Relaxed structures from a DFT study of these cases:
- an N vacancy with added F near the interface of Si3N4 on Si(001)
- an N vacancy near the interface of Si3N4 on Si(001)

They can include metastable forms and reference structures, such as a clean host or a free molecule. Learned potentials proposed many of the starting structures, and made any amorphous part.

A periodic cell (FH18N71Si163), relaxed in r2SCAN:
253
Lattice="11.5491 0 0 0 11.5491 0 0.5542 0.4135 28.1478" pbc="T T T"
N 6.844 3.5 0.035
N 11.389 5.003 0.07
Si 6.556 8.922 0.063
N 6.558 10.61 0.143
H 0.103 5.964 0.255
N 4.026 3.918 0.46
N 4.157 0.205 0.577
Si 9.708 0.438 0.808
Si 9.92 4.534 0.975
Si 9.713 8.433 1.007
Si 2.468 3.451 1.139
Si 5.626 3.785 1.216
Si 2.808 7.729 1.331
Si 2.552 11.512 1.251
Si 5.644 11.402 1.421
Si 5.199 7.825 1.56
Si 9.969 2.36 2.216
Si 2.12 5.666 2.336
Si 9.768 6.367 2.378
Si 5.88 5.8 2.506
Si 9.624 10.199 2.488
Si 5.988 1.913 2.58
Si 2.163 9.639 2.587
Si 2.268 1.807 2.707
Si 5.714 9.675 2.94
Si 8.036 2.175 3.718
Si 0.187 6.067 3.696
Si 0.204 2.163 3.782
Si 7.869 6.057 3.768
Si 0.098 9.904 3.765
Si 3.962 5.785 3.883
Si 7.822 9.866 3.959
Si 4.146 1.948 4.055
Si 3.84 9.752 4.227
Si 0.19 4.127 5.1
Si 7.933 4.094 5.11
Si 0.17 7.947 5.128
Si 0.17 0.248 5.188
Si 7.897 0.295 5.221
Si 7.859 7.902 5.232
Si 4.051 3.947 5.297
Si 3.954 7.718 5.314
Si 4.009 0.146 5.494
Si 9.838 4.09 6.502
Si 9.818 7.892 6.539
Si 9.817 0.218 6.59
Si 2.068 4.063 6.553
Si 6.027 4.065 6.551
Si 2.023 7.883 6.598
Si 5.939 7.873 6.587
Si 2.016 0.241 6.68
Si 6.02 0.228 6.677
Si 9.826 2.192 7.905
Si 2.061 5.972 7.938
Si 5.982 5.972 7.942
Si 9.83 5.984 7.915
Si 9.822 9.809 7.93
Si 2.048 2.194 7.978
Si 5.988 2.191 7.974
Si 2.075 9.809 7.956
Si 5.989 9.797 7.955
Si 4.019 2.214 9.284
Si 7.927 2.207 9.302
Si 11.699 2.205 9.34
Si 4.019 6.017 9.254
Si 7.909 5.998 9.284
Si 11.725 5.983 9.318
Si 4.032 9.835 9.274
Si 7.906 9.796 9.315
Si 11.728 9.799 9.334
Si 4.032 0.241 10.572
Si 7.914 0.241 10.58
Si 11.733 0.231 10.611
Si 4.011 4.145 10.654
Si 7.903 4.13 10.695
Si 11.736 4.123 10.727
Si 4.036 7.913 10.656
Si 7.912 7.875 10.699
Si 11.749 7.874 10.719
Si 2.123 0.271 11.939
Si 5.97 0.286 11.889
Si 9.817 0.196 11.952
Si 5.931 4.17 12.006
Si 5.955 7.897 12.028
Si 2.134 4.166 12.079
Si 9.82 4.155 12.074
Si 2.146 7.909 12.079
Si 9.827 7.859 12.085
Si 9.824 2.144 13.24
Si 6.03 9.916 13.216
Si 2.175 2.183 13.318
Si 5.888 2.207 13.255
Si 9.833 9.834 13.337
Si 2.103 9.92 13.307
Si 5.916 6.018 13.503
Si 2.173 6.037 13.571
Si 9.834 6.008 13.579
Si 7.85 2.133 14.469
Si 4.109 10.045 14.499
Si 11.757 2.154 14.554
Si 7.895 9.818 14.645
Si 11.742 9.892 14.708
Si 4.057 2.256 14.756
Si 7.826 5.968 14.883
Si 11.803 6.078 14.966
Si 4.079 6.028 15.057
Si 7.902 0.276 15.842
Si 4.124 0.286 16.024
Si 11.741 0.31 15.987
Si 7.862 3.868 16.014
Si 11.814 3.951 16.044
Si 4.146 8.296 15.962
Si 7.806 7.967 16.147
Si 11.838 8.122 16.271
Si 4.066 3.94 16.482
Si 9.751 0.962 17.094
Si 9.839 3.368 17.136
H 9.588 9.952 17.212
Si 2.145 0.346 17.284
Si 6.103 11.75 17.336
Si 9.732 8.467 17.371
Si 2.393 8.771 17.402
Si 5.928 8.582 17.461
Si 1.973 3.309 17.561
Si 6.191 3.282 17.61
N 6.128 10.193 18.155
N 2.138 10.352 18.277
N 6.262 1.603 18.411
N 2.796 7.433 18.486
N 9.338 0.621 18.742
N 5.654 7.418 18.732
N 9.782 3.996 18.826
H 11.613 7.152 18.814
F 0.546 0.9 18.904
H 6.438 6.796 18.904
H 6.839 10.163 18.894
N 1.365 4.271 19.006
N 6.659 4.348 18.954
H 8.892 1.426 19.177
N 4.026 5.09 19.423
Si 4.186 6.828 19.382
Si 1.374 7.319 19.47
N 11.099 9.934 19.567
Si 8.227 4.046 19.674
Si 11.303 4.064 19.743
Si 9.79 8.76 19.729
Si 1.25 10.163 19.797
Si 9.973 11.213 19.995
Si 6.386 1.662 20.184
Si 5.371 4.28 20.179
Si 2.478 4.852 20.236
Si 11.775 0.994 20.523
N 1.661 8.708 20.48
N 8.785 10.069 20.465
N 7.802 2.583 20.599
N 11.751 2.649 20.649
N 5.089 2.679 20.696
N 1.736 6.302 20.746
H 3.964 10.231 20.897
N 9.277 7.681 21.038
N 1.466 11.428 21.026
N 8.407 4.978 21.122
N 4.144 7.144 21.174
H 6.047 8.496 21.216
N 10.971 4.95 21.256
N 5.977 0.512 21.478
Si 2.557 7.695 21.501
H 6.518 5.747 21.626
N 5.769 5.066 21.668
Si 9.625 6.067 21.703
N 3.064 4.338 21.799
N 6.573 9.114 21.832
Si 8.305 9.076 21.767
N 3.97 10.36 21.91
Si 8.274 3.508 22.01
Si 4.883 1.751 22.15
Si 11.176 3.395 22.059
Si 4.269 5.671 22.201
Si 5.685 10.525 22.301
Si 2.649 11.425 22.321
N 3.174 1.529 22.379
N 9.73 2.672 22.429
H 11.557 8.751 22.561
Si 2.497 3.061 22.826
H 11.059 11.293 22.864
N 11.292 7.92 23.078
N 2.389 8.057 23.096
N 0.803 2.965 23.192
N 8.925 9.415 23.373
N 9.327 6.316 23.455
N 7.954 3.739 23.73
N 5.442 1.986 23.812
N 8.216 0.861 23.898
N 4.212 5.907 23.906
Si 1.106 7.383 23.935
Si 9.827 7.983 23.914
N 2.127 10.793 23.893
N 10.893 11.403 23.861
Si 9.068 2.348 23.95
N 6.03 10.784 24.013
N 1.358 5.739 24.063
H 4.452 7.872 24.237
Si 9.22 10.999 24.242
Si 2.675 9.185 24.342
N 3.069 3.484 24.366
Si 6.574 0.83 24.46
H 0.592 5.223 24.486
Si 8.381 5.25 24.497
Si 2.821 5.16 24.734
N 4.308 8.763 24.703
Si 11.976 2.692 24.831
Si 0.807 11.476 24.829
N 7.046 6.254 24.885
Si 5.491 5.601 25.01
N 10.271 2.446 25.09
Si 4.458 2.752 25.06
N 1.413 8.367 25.344
Si 5.555 9.723 25.299
N 1.278 1.442 25.548
N 10.119 8.318 25.628
N 5.225 4.1 25.781
N 11.941 4.045 25.879
N 8.825 10.784 25.915
N 9.101 4.811 26.028
N 6.573 0.963 26.201
N 11.911 10.648 26.197
N 3.917 1.688 26.309
Si 10.31 3.666 26.263
N 6.987 8.798 26.299
Si 11.686 8.969 26.313
Si 6.766 7.035 26.445
Si 8.831 9.166 26.398
N 2.804 5.306 26.472
N 4.748 10.533 26.536
N 5.188 6.482 26.558
Si 2.301 1.685 26.948
Si 5.029 0.594 27.006
H 4.042 9.99 27.017
Si 1.406 4.544 27.142
Si 4.431 5.03 27.06
Si 8.001 11.903 27.055
H 10.311 3.225 27.656
Si 8.576 5.041 27.69
N 7.789 6.542 27.687
N 9.03 1.314 27.908
N 2.051 3.158 27.931
Si 12.004 11.034 27.866
H 2.992 8.338 28.047
N 2.037 11.862 28.015
H 7.736 2.944 28.136
H 8.364 7.273 28.096
N 8.834 8.955 28.106
N 11.615 9.198 28.079

A periodic cell (FH18N71Si163, charge +1, net moment 1 μB), relaxed in r2SCAN:
253
Lattice="11.5491 0 0 0 11.5491 0 0.5542 0.4135 28.1478" pbc="T T T"
N 6.861 3.534 0.021
Si 6.569 8.955 0.049
N 11.403 5.03 0.086
N 6.563 10.643 0.121
H 0.106 5.997 0.258
N 4.04 3.935 0.464
N 4.165 0.226 0.573
Si 9.721 0.457 0.796
Si 9.928 4.561 0.981
Si 9.721 8.464 0.977
Si 2.483 3.463 1.145
Si 5.644 3.802 1.211
Si 2.559 11.522 1.24
Si 2.822 7.732 1.319
Si 5.655 11.421 1.412
Si 5.216 7.839 1.545
Si 9.977 2.373 2.21
Si 2.132 5.672 2.335
Si 9.775 6.394 2.375
Si 5.892 5.814 2.502
Si 9.636 10.21 2.479
Si 6.003 1.924 2.572
Si 2.173 9.641 2.573
Si 2.276 1.81 2.703
Si 5.726 9.684 2.927
Si 8.047 2.172 3.714
Si 0.195 6.068 3.692
Si 0.212 2.159 3.778
Si 7.879 6.059 3.765
Si 0.109 9.894 3.757
Si 3.974 5.782 3.879
Si 7.833 9.858 3.948
Si 4.157 1.942 4.047
Si 3.849 9.744 4.215
Si 0.198 4.121 5.096
Si 7.942 4.089 5.105
Si 0.181 7.939 5.13
Si 0.179 0.237 5.179
Si 7.906 0.284 5.212
Si 7.865 7.897 5.232
Si 4.06 3.939 5.291
Si 3.962 7.71 5.309
Si 4.017 0.135 5.481
Si 6.035 4.046 6.546
Si 9.845 4.072 6.498
Si 9.825 7.875 6.538
Si 9.826 0.197 6.58
Si 2.077 4.046 6.551
Si 2.035 7.862 6.602
Si 5.944 7.855 6.587
Si 2.025 0.219 6.673
Si 6.026 0.204 6.666
Si 9.832 2.166 7.895
Si 2.073 5.947 7.945
Si 5.987 5.948 7.942
Si 9.835 5.962 7.913
Si 9.827 9.791 7.927
Si 2.056 2.169 7.971
Si 5.994 2.163 7.962
Si 2.085 9.787 7.957
Si 5.989 9.778 7.953
Si 4.027 2.173 9.275
Si 7.931 2.167 9.29
Si 11.704 2.169 9.33
Si 11.729 5.95 9.318
Si 4.03 5.975 9.268
Si 7.912 5.964 9.284
Si 0.185 9.77 9.33
Si 4.038 9.799 9.283
Si 7.907 9.774 9.307
Si 4.041 0.206 10.577
Si 7.917 0.21 10.585
Si 11.735 0.198 10.609
Si 4.024 4.087 10.659
Si 7.904 4.081 10.683
Si 11.734 4.079 10.721
Si 11.748 7.841 10.716
Si 4.043 7.873 10.671
Si 7.908 7.852 10.683
Si 2.126 0.23 11.935
Si 5.976 0.247 11.902
Si 5.946 4.096 12.014
Si 5.97 7.856 12.039
Si 9.823 11.702 11.954
Si 2.134 4.105 12.068
Si 9.813 4.093 12.063
Si 9.815 7.825 12.068
Si 2.141 7.86 12.085
Si 6.048 9.88 13.233
Si 2.172 2.131 13.329
Si 5.913 2.145 13.302
Si 9.826 2.09 13.256
Si 9.822 9.788 13.339
Si 2.105 9.881 13.303
Si 5.942 5.951 13.487
Si 9.799 5.959 13.533
Si 2.166 5.963 13.559
Si 7.881 2.03 14.531
Si 4.108 9.999 14.497
Si 11.758 2.078 14.575
Si 7.903 9.762 14.681
Si 11.746 9.812 14.701
Si 4.043 2.229 14.773
Si 7.835 5.871 14.894
Si 11.753 5.992 14.896
Si 4.099 5.994 15.011
Si 4.164 8.235 15.946
Si 7.909 11.739 15.948
Si 11.618 0.236 16.001
Si 4.134 0.258 16.03
Si 11.683 3.893 16.03
Si 7.891 3.764 16.059
Si 7.793 7.881 16.136
Si 11.848 7.99 16.211
Si 4.115 3.952 16.466
H 9.635 9.803 17.148
Si 2.093 11.507 17.099
Si 9.81 3.18 17.279
Si 9.762 8.31 17.295
Si 9.715 0.714 17.364
Si 2.377 8.589 17.364
Si 6.08 11.7 17.392
Si 1.94 3.785 17.47
Si 5.93 8.532 17.464
Si 6.21 3.239 17.641
N 6.089 10.134 18.182
N 2.099 10.178 18.215
N 6.289 1.563 18.45
N 2.779 7.363 18.524
N 5.663 7.371 18.73
F 0.704 1.107 18.824
H 6.414 6.695 18.838
N 9.802 3.998 18.87
H 11.603 7.171 18.887
H 6.808 10.084 18.918
N 6.665 4.331 18.958
N 1.351 4.476 18.976
N 4.03 5.08 19.44
Si 4.198 6.812 19.407
Si 1.37 7.313 19.536
N 11.092 9.922 19.487
Si 9.831 11.139 19.534
Si 9.809 8.687 19.604
Si 8.236 4.057 19.694
Si 11.319 4.183 19.758
Si 1.223 10.146 19.777
N 8.657 9.985 20.074
Si 6.413 1.678 20.225
Si 5.378 4.281 20.196
Si 2.494 4.89 20.286
Si 0.422 1.181 20.436
N 1.666 8.727 20.506
N 7.816 2.619 20.644
N 10.373 0.666 20.72
N 5.096 2.686 20.7
N 11.949 2.835 20.674
N 1.758 6.329 20.824
H 3.999 10.273 20.875
N 1.52 11.478 20.915
H 9.755 1.417 21.027
N 9.302 7.734 20.98
N 8.401 5.046 21.099
H 6.096 8.633 21.065
N 4.168 7.158 21.18
N 10.971 5.055 21.252
N 5.988 0.539 21.498
Si 2.594 7.733 21.528
H 6.52 5.781 21.606
Si 8.326 9.168 21.603
N 5.788 5.084 21.671
Si 9.614 6.14 21.688
N 3.092 4.352 21.82
N 6.602 9.181 21.76
N 3.983 10.382 21.891
Si 8.267 3.605 22.029
Si 11.233 3.515 22.075
Si 4.881 1.773 22.161
Si 4.293 5.692 22.222
Si 5.7 10.552 22.303
Si 2.655 11.443 22.289
N 3.167 1.551 22.375
N 9.764 2.824 22.424
H 11.596 8.78 22.512
H 11.027 11.476 22.819
Si 2.508 3.086 22.85
N 11.312 7.963 23.041
N 2.413 8.083 23.113
N 0.817 3.022 23.217
N 8.968 9.525 23.218
N 9.305 6.402 23.421
N 7.958 3.809 23.74
N 5.442 2.021 23.811
Si 9.826 8.076 23.834
N 10.901 11.494 23.83
N 8.224 0.939 23.852
Si 9.084 2.421 23.936
N 4.224 5.938 23.918
Si 1.108 7.419 23.928
N 2.116 10.822 23.855
N 6.056 10.811 24.006
N 1.363 5.774 24.078
H 4.453 7.91 24.245
Si 9.23 11.071 24.178
Si 2.677 9.225 24.347
Si 6.59 0.871 24.445
N 3.085 3.519 24.379
H 0.606 5.269 24.534
Si 8.393 5.329 24.494
Si 2.829 5.195 24.747
N 4.313 8.806 24.702
Si 11.979 2.731 24.849
Si 0.803 11.524 24.801
N 7.047 6.309 24.888
Si 5.504 5.636 25.023
N 10.272 2.503 25.089
Si 4.473 2.788 25.072
N 1.407 8.408 25.333
Si 5.566 9.759 25.298
N 1.292 1.477 25.54
N 10.102 8.392 25.555
N 5.243 4.133 25.79
N 11.951 4.081 25.897
N 8.809 10.831 25.851
N 9.123 4.889 26.019
N 6.582 1.006 26.185
N 11.9 10.695 26.168
N 3.929 1.724 26.314
Si 10.312 3.725 26.262
N 6.987 8.839 26.285
Si 11.671 9.019 26.277
Si 8.825 9.221 26.357
N 2.816 5.335 26.483
Si 6.771 7.077 26.451
N 4.752 10.574 26.524
N 5.196 6.514 26.57
Si 2.311 1.712 26.946
Si 5.043 0.629 27.002
H 4.051 10.031 27.011
Si 8.01 11.937 27.029
Si 4.444 5.059 27.071
Si 1.419 4.573 27.158
H 10.275 3.263 27.646
Si 8.587 5.087 27.689
N 7.794 6.586 27.694
Si 12.01 11.063 27.843
N 9.049 1.328 27.89
N 2.06 3.18 27.937
H 2.998 8.334 28.036
N 11.615 9.228 28.043
N 2.046 11.88 28
H 7.753 2.979 28.113
H 8.387 7.316 28.08
N 8.85 9.003 28.066

A periodic cell (FH18N71Si163, charge +2), relaxed in r2SCAN:
253
Lattice="11.5491 0 0 0 11.5491 0 0.5542 0.4135 28.1478" pbc="T T T"
N 6.843 3.522 0.021
N 11.385 5.015 0.075
Si 6.561 8.946 0.064
N 6.552 10.635 0.123
H 0.095 5.978 0.256
N 4.027 3.926 0.47
N 4.157 0.215 0.577
Si 9.71 0.443 0.808
Si 9.919 4.542 0.984
Si 9.708 8.448 0.99
Si 2.468 3.457 1.152
Si 5.632 3.794 1.218
Si 2.809 7.726 1.325
Si 2.551 11.515 1.25
Si 5.646 11.414 1.42
Si 5.203 7.829 1.552
Si 9.967 2.361 2.219
Si 2.118 5.667 2.341
Si 9.761 6.377 2.379
Si 5.881 5.805 2.509
Si 9.622 10.198 2.488
Si 5.991 1.918 2.58
Si 2.162 9.634 2.581
Si 2.265 1.804 2.71
Si 5.715 9.676 2.933
Si 8.035 2.167 3.722
Si 0.181 6.061 3.698
Si 0.2 2.153 3.787
Si 7.867 6.051 3.772
Si 0.096 9.889 3.765
Si 3.961 5.776 3.884
Si 7.82 9.852 3.958
Si 4.145 1.938 4.055
Si 3.838 9.738 4.222
Si 0.184 4.116 5.104
Si 7.929 4.083 5.113
Si 0.166 7.934 5.137
Si 0.165 0.231 5.187
Si 7.893 0.279 5.22
Si 7.852 7.89 5.239
Si 4.047 3.935 5.298
Si 3.95 7.705 5.316
Si 4.004 0.13 5.488
Si 9.831 4.07 6.506
Si 9.81 7.872 6.547
Si 9.811 0.194 6.589
Si 2.064 4.043 6.557
Si 6.021 4.044 6.554
Si 2.021 7.859 6.607
Si 5.932 7.851 6.596
Si 2.012 0.216 6.679
Si 6.013 0.202 6.674
Si 9.816 2.164 7.903
Si 9.819 5.96 7.922
Si 9.81 9.789 7.936
Si 2.042 2.167 7.976
Si 5.98 2.161 7.97
Si 2.059 5.945 7.951
Si 5.974 5.945 7.952
Si 2.07 9.784 7.962
Si 5.976 9.776 7.961
Si 4.012 2.171 9.281
Si 7.916 2.167 9.3
Si 11.69 2.168 9.335
Si 4.016 5.976 9.276
Si 7.899 5.964 9.297
Si 11.715 5.95 9.323
Si 4.024 9.8 9.288
Si 7.891 9.775 9.32
Si 11.719 9.771 9.335
Si 4.025 0.206 10.584
Si 7.902 0.214 10.599
Si 11.72 0.199 10.615
Si 4.01 4.086 10.664
Si 7.89 4.079 10.696
Si 11.718 4.08 10.724
Si 11.731 7.843 10.72
Si 4.028 7.876 10.677
Si 7.89 7.852 10.697
Si 2.11 0.229 11.942
Si 5.957 0.247 11.912
Si 5.928 4.096 12.024
Si 9.813 11.705 11.966
Si 2.118 4.106 12.069
Si 9.803 4.091 12.074
Si 9.801 7.836 12.075
Si 2.123 7.873 12.085
Si 5.949 7.865 12.053
Si 2.158 2.134 13.331
Si 5.896 2.146 13.313
Si 9.822 2.091 13.275
Si 2.086 9.885 13.316
Si 6.021 9.886 13.253
Si 9.815 9.794 13.353
Si 2.147 5.97 13.548
Si 5.922 5.953 13.495
Si 9.774 5.965 13.534
Si 7.868 2.026 14.534
Si 4.083 10.02 14.517
Si 11.761 2.06 14.599
Si 7.89 9.765 14.684
Si 11.729 9.83 14.718
Si 4.02 2.216 14.783
Si 7.814 5.879 14.901
Si 11.738 6.025 14.883
Si 4.064 6.023 15.01
Si 11.633 3.915 16.011
Si 4.136 8.256 15.965
Si 7.901 11.738 15.953
Si 4.094 0.255 16.062
Si 7.865 3.766 16.054
Si 7.769 7.886 16.143
Si 11.673 11.776 16.054
Si 11.836 8.006 16.222
Si 4.119 3.962 16.457
H 9.618 9.797 17.184
Si 9.728 0.719 17.348
Si 9.782 3.185 17.279
Si 9.744 8.299 17.294
Si 2.104 11.626 17.297
Si 1.903 4.051 17.425
Si 2.351 8.613 17.389
Si 6.064 11.703 17.389
Si 5.91 8.542 17.471
Si 6.202 3.236 17.653
N 6.072 10.143 18.192
N 2.095 10.182 18.271
F 2.014 1.325 18.38
N 6.277 1.568 18.453
N 2.75 7.368 18.542
N 5.642 7.379 18.739
N 9.779 4.008 18.867
H 6.398 6.709 18.854
H 11.581 7.163 18.911
H 6.801 10.09 18.918
N 6.651 4.334 18.966
N 1.333 4.478 18.987
N 4.013 5.083 19.443
Si 4.181 6.82 19.416
N 11.071 9.909 19.497
Si 9.804 11.102 19.469
Si 1.347 7.319 19.561
Si 9.784 8.657 19.601
Si 8.216 4.062 19.699
Si 11.283 4.184 19.743
Si 1.191 10.127 19.791
N 8.64 9.964 20.058
Si 6.407 1.674 20.223
Si 5.365 4.284 20.202
Si 2.493 4.896 20.305
N 1.632 8.725 20.546
N 10.283 0.693 20.644
N 7.826 2.605 20.637
N 11.938 2.808 20.623
Si 11.872 1.165 20.746
N 5.101 2.689 20.712
H 9.637 1.48 20.778
N 1.742 6.324 20.839
H 3.999 10.302 20.855
N 9.29 7.721 20.986
H 6.097 8.647 21.039
N 1.446 11.474 20.95
N 8.397 5.038 21.106
N 10.967 5.045 21.239
N 4.153 7.157 21.188
N 5.985 0.531 21.494
Si 2.583 7.728 21.547
H 6.512 5.791 21.607
Si 8.317 9.16 21.603
N 5.782 5.091 21.67
Si 9.601 6.136 21.701
N 3.089 4.344 21.824
N 6.594 9.173 21.757
N 3.974 10.377 21.874
Si 8.266 3.595 22.031
Si 11.23 3.528 22.069
Si 4.889 1.767 22.166
Si 4.292 5.696 22.234
Si 5.697 10.544 22.305
Si 2.671 11.434 22.322
N 3.168 1.54 22.366
N 9.773 2.823 22.418
H 11.593 8.733 22.491
Si 2.519 3.075 22.854
H 11.083 11.197 22.865
N 11.303 7.936 23.044
N 2.405 8.066 23.13
N 0.819 2.972 23.181
N 8.969 9.515 23.211
N 9.298 6.385 23.428
N 7.957 3.788 23.737
N 8.221 0.926 23.846
N 5.436 2.01 23.816
Si 9.819 8.063 23.844
N 10.904 11.453 23.83
Si 9.086 2.403 23.931
N 4.217 5.926 23.925
Si 1.097 7.399 23.941
N 2.11 10.802 23.86
N 6.048 10.801 24.005
N 1.353 5.752 24.076
H 4.452 7.896 24.249
Si 9.219 11.056 24.183
N 3.076 3.504 24.383
Si 2.672 9.2 24.368
Si 6.587 0.86 24.451
Si 8.385 5.307 24.504
H 0.604 5.256 24.561
N 4.312 8.794 24.701
Si 11.983 2.712 24.839
Si 2.822 5.183 24.755
Si 0.802 11.505 24.821
N 7.042 6.29 24.891
Si 5.498 5.623 25.034
N 10.279 2.474 25.077
Si 4.467 2.774 25.083
N 1.394 8.39 25.344
Si 5.566 9.745 25.305
N 1.295 1.461 25.533
N 10.093 8.384 25.559
N 5.232 4.122 25.795
N 11.949 4.063 25.881
N 8.797 10.819 25.851
N 9.117 4.854 26.019
N 6.576 0.996 26.187
N 11.903 10.68 26.186
N 3.921 1.709 26.316
Si 10.311 3.694 26.261
N 6.98 8.826 26.283
Si 11.662 9.005 26.296
Si 8.813 9.21 26.365
N 2.806 5.326 26.485
Si 6.767 7.065 26.457
N 4.741 10.564 26.52
N 5.191 6.502 26.574
Si 5.037 0.616 27.009
Si 2.305 1.699 26.955
H 4.062 10.012 27.029
Si 8.002 11.927 27.036
Si 4.434 5.05 27.08
Si 1.409 4.558 27.157
H 10.294 3.232 27.643
Si 8.581 5.065 27.692
N 7.8 6.571 27.687
N 9.049 1.315 27.887
N 2.051 3.168 27.935
Si 12.004 11.049 27.864
H 2.988 8.332 28.04
N 2.039 11.87 28.008
H 7.732 2.967 28.117
H 8.384 7.3 28.087
N 8.84 8.994 28.072
N 11.604 9.212 28.056
